Relaxed surfaces of SrTcP (P4/nmm)

Miller indices refer to the conventional cell with roughly a = 4.1 Å, c = 7.8 Å. A slab's termination, or an adsorbate's site, needn't be the most stable one. Unless it was free, the lattice is the bulk crystal's, which may come from another functional.

A (001) slab (2 P, 2 Sr and 2 Tc atoms), relaxed in RPBE:
6
Lattice="3.9925 0 0 0 3.9925 0 0 0 21.0128" pbc="T T F"
Sr 0.998 0.998 7.746
P 2.994 2.994 9.187
Tc 2.994 0.998 10.506
Tc 0.998 2.994 10.506
P 0.998 0.998 11.825
Sr 2.994 2.994 13.267

A (001) slab with CO added as an adsorbate (1 C, 1 O, 4 P, 4 Sr and 4 Tc atoms), relaxed in RPBE with the first 8 atoms held:
14
Lattice="3.9925 3.9925 0 -3.9925 3.9925 0 0 0 21.0128" pbc="T T F"
Sr 0.998 0.998 6.496
Sr 0.998 4.991 6.496
P -0.998 2.994 7.937
P 2.994 2.994 7.937
Tc -0.998 0.998 9.256
Tc -2.994 2.994 9.256
Tc 0.998 2.994 9.256
Tc -0.998 4.991 9.256
P 0.998 0.998 10.587
P 1.003 4.991 10.554
Sr -1.042 3.002 12.108
Sr 2.951 2.987 12.108
C 0.891 4.991 12.491
O 2.045 4.991 13.214

A (001) slab with CO added as an adsorbate (1 C, 1 O, 4 P, 4 Sr and 4 Tc atoms), relaxed in RPBE with the first 8 atoms held:
14
Lattice="3.9925 3.9925 0 -3.9925 3.9925 0 0 0 21.0128" pbc="T T F"
Sr 0.998 0.998 6.496
Sr 0.998 4.991 6.496
P -0.998 2.994 7.937
P 2.994 2.994 7.937
Tc -0.998 0.998 9.256
Tc -2.994 2.994 9.256
Tc 0.998 2.994 9.256
Tc -0.998 4.991 9.256
P 0.995 0.995 10.54
P 0.999 4.992 10.59
Sr 3.012 3.012 12.035
Sr -0.994 2.999 12.111
C 0.807 0.807 12.54
O 1.554 1.554 13.332
